Relaxed crystal structures

SrMn(SeO3)2 (P21/c), relaxed in r2SCAN+U:
{"group": "P2_1/c", "cell": {"a": 4.467, "b": 14.817, "c": 10.333, "beta": 111.58}, "sites": [["Sr", "4e", 0.2054, 0.1167, 0.4621], ["Mn", "4e", 0.0169, 0.1549, 0.7841], ["Se", "4e", 0.1414, 0.6981, 0.4288], ["Se", "4e", 0.4519, -0.0014, 0.2226], ["O", "4e", 0.0742, 0.5114, 0.7246], ["O", "4e", 0.0962, 0.2012, 0.243], ["O", "4e", 0.1273, 0.1998, 0.9893], ["O", "4e", 0.2318, 0.6885, 0.9391], ["O", "4e", 0.3452, 0.5328, 0.1108], ["O", "4e", 0.4608, 0.1157, 0.7623]]}
